Relaxed crystal structures

LuMgPd2 (Fm-3m), relaxed in PBEsol:
{"group": "Fm-3m", "cell": {"a": 6.572}, "sites": [["Lu", "4a", 0, 0, 0], ["Mg", "4b", 0.5, 0.5, 0.5], ["Pd", "8c", 0.25, 0.25, 0.25]]}

LuPd2Cd (Fm-3m), relaxed in r2SCAN:
{"group": "Fm-3m", "cell": {"a": 6.644}, "sites": [["Lu", "4a", 0, 0, 0], ["Cd", "4b", 0.5, 0.5, 0.5], ["Pd", "8c", 0.25, 0.25, 0.25]]}

CaLuPd2 (P4/mmm), relaxed in r2SCAN:
{"group": "P4/mmm", "cell": {"a": 3.445, "c": 7.05}, "sites": [["Lu", "1a", 0, 0, 0], ["Ca", "1b", 0, 0, 0.5], ["Pd", "2h", 0.5, 0.5, 0.2219]]}

LuMgPd2 (P4/mmm), relaxed in PBEsol:
{"group": "P4/mmm", "cell": {"a": 3.327, "c": 6.368}, "sites": [["Lu", "1a", 0, 0, 0], ["Mg", "1b", 0, 0, 0.5], ["Pd", "2h", 0.5, 0.5, 0.2644]]}

LuMgPdPt (F-43m), relaxed in r2SCAN:
{"group": "F-43m", "cell": {"a": 6.596}, "sites": [["Lu", "4a", 0, 0, 0], ["Mg", "4b", 0.5, 0.5, 0.5], ["Pd", "4c", 0.25, 0.25, 0.25], ["Pt", "4d", 0.75, 0.75, 0.75]]}

LuMgPd2 (P4/mmm), relaxed in r2SCAN:
{"group": "P4/mmm", "cell": {"a": 4.686, "c": 3.284}, "sites": [["Lu", "1a", 0, 0, 0], ["Mg", "1c", 0.5, 0.5, 0], ["Pd", "2e", 0, 0.5, 0.5]]}

LuMgPd2 (R-3m), relaxed in r2SCAN:
{"group": "R-3m", "cell": {"a": 4.695, "c": 22.751}, "sites": [["Lu", "6c", 0, 0, 0.1209], ["Mg", "6c", 0, 0, 0.3715], ["Pd", "3a", 0, 0, 0], ["Pd", "3b", 0, 0, 0.5], ["Pd", "6c", 0, 0, 0.2514]]}

LuMgPd2 (P4/mmm), relaxed in r2SCAN:
{"group": "P4/mmm", "cell": {"a": 3.338, "c": 6.446}, "sites": [["Lu", "1a", 0, 0, 0], ["Mg", "1b", 0, 0, 0.5], ["Pd", "2h", 0.5, 0.5, 0.2652]]}
